Relaxed structures from a DFT study of In (I4/mmm); body-centred tetragonal structure, in tension along [110]

They can include metastable forms, forms that only their symmetry keeps from distorting, and reference structures, such as a clean host or a free molecule. Many lattices were held, and may come from another functional.

The crystal (In), relaxed in r2SCAN with its tensile strain held at 1% and its other strains free:
{"group": "Fmmm", "cell": {"a": 4.558, "b": 4.609, "c": 5.003}, "sites": [["In", "4a", 0, 0, 0]]}

The crystal (In), relaxed in r2SCAN with its tensile strain held at 5% and its other strains free:
{"group": "I4/mmm", "cell": {"a": 3.309, "c": 4.792}, "sites": [["In", "2a", 0, 0, 0]]}

The crystal (In), relaxed in r2SCAN with its tensile strain held at 1.75% and its other strains free:
{"group": "Fmmm", "cell": {"a": 4.564, "b": 4.644, "c": 4.966}, "sites": [["In", "4a", 0, 0, 0]]}

The crystal (In), relaxed in r2SCAN with its tensile strain held at 3.75% and its other strains free:
{"group": "Fmmm", "cell": {"a": 4.598, "b": 4.735, "c": 4.829}, "sites": [["In", "4a", 0, 0, 0]]}

The crystal (In), relaxed in r2SCAN with its tensile strain held at 3.12% and its other strains free:
{"group": "Fmmm", "cell": {"a": 4.574, "b": 4.706, "c": 4.888}, "sites": [["In", "4a", 0, 0, 0]]}

The crystal (In), relaxed in r2SCAN with its tensile strain held at 2.5% and its other strains free:
{"group": "Fmmm", "cell": {"a": 4.569, "b": 4.678, "c": 4.923}, "sites": [["In", "4a", 0, 0, 0]]}

The crystal (In), relaxed in r2SCAN with its tensile strain held at 2.13% and its other strains free:
{"group": "Fmmm", "cell": {"a": 4.564, "b": 4.661, "c": 4.946}, "sites": [["In", "4a", 0, 0, 0]]}

The crystal (In), relaxed in r2SCAN with its tensile strain held at 2.81% and its other strains free:
{"group": "Fmmm", "cell": {"a": 4.573, "b": 4.692, "c": 4.903}, "sites": [["In", "4a", 0, 0, 0]]}

The crystal (In), relaxed in PBEsol with its tensile strain held at 1% and its other strains free:
{"group": "Fmmm", "cell": {"a": 4.537, "b": 4.602, "c": 4.891}, "sites": [["In", "4a", 0, 0, 0]]}

The crystal (In), relaxed in PBEsol with its tensile strain held at 2.5% and its other strains free:
{"group": "Fmmm", "cell": {"a": 4.54, "b": 4.67, "c": 4.817}, "sites": [["In", "4a", 0, 0, 0]]}

The crystal (In), relaxed in PBEsol with its tensile strain held at 5% and its other strains free:
{"group": "Fmmm", "cell": {"a": 4.611, "b": 4.623, "c": 4.784}, "sites": [["In", "4a", 0, 0, 0]]}

The crystal (In), relaxed in PBEsol with its tensile strain held at 0.5% and its other strains free:
{"group": "Fmmm", "cell": {"a": 4.545, "b": 4.579, "c": 4.905}, "sites": [["In", "4a", 0, 0, 0]]}

The crystal (In), relaxed in PBEsol with its tensile strain held at 1.37% and its other strains free:
{"group": "Fmmm", "cell": {"a": 4.536, "b": 4.619, "c": 4.876}, "sites": [["In", "4a", 0, 0, 0]]}

The crystal (In), relaxed in PBEsol with its tensile strain held at 2.31% and its other strains free:
{"group": "Fmmm", "cell": {"a": 4.534, "b": 4.662, "c": 4.833}, "sites": [["In", "4a", 0, 0, 0]]}

The crystal (In), relaxed in PBEsol with its tensile strain held at 2.12% and its other strains free:
{"group": "Fmmm", "cell": {"a": 4.533, "b": 4.653, "c": 4.843}, "sites": [["In", "4a", 0, 0, 0]]}

The crystal (In), relaxed in PBEsol with its tensile strain held at 1.93% and its other strains free:
{"group": "Fmmm", "cell": {"a": 4.533, "b": 4.644, "c": 4.851}, "sites": [["In", "4a", 0, 0, 0]]}

The crystal (In), relaxed in PBEsol with its tensile strain held at 1.74% and its other strains free:
{"group": "Fmmm", "cell": {"a": 4.535, "b": 4.636, "c": 4.858}, "sites": [["In", "4a", 0, 0, 0]]}

The crystal (In), relaxed in RPBE with its tensile strain held at 1% and its other strains free:
{"group": "Fmmm", "cell": {"a": 4.837, "b": 4.84, "c": 4.91}, "sites": [["In", "4a", 0, 0, 0]]}

The crystal (In), relaxed in RPBE with its tensile strain held at 2.5% and its other strains free:
{"group": "Fmmm", "cell": {"a": 4.802, "b": 4.804, "c": 4.983}, "sites": [["In", "4a", 0, 0, 0]]}

The crystal (In), relaxed in RPBE with its tensile strain held at 5% and its other strains free:
{"group": "I4/mmm", "cell": {"a": 3.357, "c": 5.104}, "sites": [["In", "2a", 0, 0, 0]]}

The crystal (In), relaxed in RPBE with its tensile strain held at 7.5% and its other strains free:
{"group": "Fmmm", "cell": {"a": 4.7, "b": 4.701, "c": 5.226}, "sites": [["In", "4a", 0, 0, 0]]}

The crystal (In), relaxed in RPBE with its tensile strain held at 10% and its other strains free:
{"group": "Fmmm", "cell": {"a": 4.656, "b": 4.659, "c": 5.347}, "sites": [["In", "4a", 0, 0, 0]]}

The crystal (In), relaxed in RPBE with its tensile strain held at 12.5% and its other strains free:
{"group": "Fmmm", "cell": {"a": 4.62, "b": 4.623, "c": 5.469}, "sites": [["In", "4a", 0, 0, 0]]}

The crystal (In), relaxed in RPBE with its tensile strain held at 15% and its other strains free:
{"group": "Fmmm", "cell": {"a": 4.588, "b": 4.59, "c": 5.59}, "sites": [["In", "4a", 0, 0, 0]]}

The crystal (In), relaxed in RPBE with its tensile strain held at 17.5% and its other strains free:
{"group": "I4/mmm", "cell": {"a": 3.225, "c": 5.712}, "sites": [["In", "2a", 0, 0, 0]]}

The crystal (In), relaxed in RPBE with its tensile strain held at 20% and its other strains free:
{"group": "Fmmm", "cell": {"a": 4.536, "b": 4.538, "c": 5.833}, "sites": [["In", "4a", 0, 0, 0]]}

The crystal (In), relaxed in RPBE with its tensile strain held at 22.5% and its other strains free:
{"group": "Fmmm", "cell": {"a": 4.513, "b": 4.518, "c": 5.955}, "sites": [["In", "4a", 0, 0, 0]]}

The crystal (In), relaxed in RPBE with its tensile strain held at 25% and its other strains free:
{"group": "Fmmm", "cell": {"a": 4.492, "b": 4.502, "c": 6.077}, "sites": [["In", "4a", 0, 0, 0]]}

The crystal (In), relaxed in RPBE with its tensile strain held at 26.25% and its other strains free:
{"group": "Fmmm", "cell": {"a": 4.48, "b": 4.498, "c": 6.137}, "sites": [["In", "4a", 0, 0, 0]]}

The crystal (In), relaxed in RPBE with its tensile strain held at 25.62% and its other strains free:
{"group": "Fmmm", "cell": {"a": 4.485, "b": 4.5, "c": 6.107}, "sites": [["In", "4a", 0, 0, 0]]}

The crystal (In), relaxed in RPBE with its tensile strain held at 23.75% and its other strains free:
{"group": "Fmmm", "cell": {"a": 4.502, "b": 4.51, "c": 6.016}, "sites": [["In", "4a", 0, 0, 0]]}

The crystal (In), relaxed in RPBE with its tensile strain held at 24.37% and its other strains free:
{"group": "Fmmm", "cell": {"a": 4.495, "b": 4.507, "c": 6.046}, "sites": [["In", "4a", 0, 0, 0]]}

The crystal (In), relaxed in RPBE with its tensile strain held at 23.13% and its other strains free:
{"group": "Fmmm", "cell": {"a": 4.507, "b": 4.514, "c": 5.986}, "sites": [["In", "4a", 0, 0, 0]]}

The crystal (In), relaxed in RPBE with its tensile strain held at 21.25% and its other strains free:
{"group": "Fmmm", "cell": {"a": 4.525, "b": 4.528, "c": 5.894}, "sites": [["In", "4a", 0, 0, 0]]}

The crystal (In), relaxed in RPBE with its tensile strain held at 21.88% and its other strains free:
{"group": "Fmmm", "cell": {"a": 4.518, "b": 4.522, "c": 5.925}, "sites": [["In", "4a", 0, 0, 0]]}

The crystal (In), relaxed in RPBE with its tensile strain held at 20.62% and its other strains free:
{"group": "Fmmm", "cell": {"a": 4.53, "b": 4.533, "c": 5.864}, "sites": [["In", "4a", 0, 0, 0]]}

The crystal (In), relaxed in RPBE with its tensile strain held at 20.93% and its other strains free:
{"group": "Fmmm", "cell": {"a": 4.526, "b": 4.53, "c": 5.879}, "sites": [["In", "4a", 0, 0, 0]]}

The crystal (In), relaxed in RPBE with its tensile strain held at 20.31% and its other strains free:
{"group": "Fmmm", "cell": {"a": 4.533, "b": 4.535, "c": 5.849}, "sites": [["In", "4a", 0, 0, 0]]}

The crystal (In), relaxed in RPBE with its tensile strain held at 20.31% and its other strains free:
{"group": "Fmmm", "cell": {"a": 4.459, "b": 4.611, "c": 5.849}, "sites": [["In", "4a", 0, 0, 0]]}
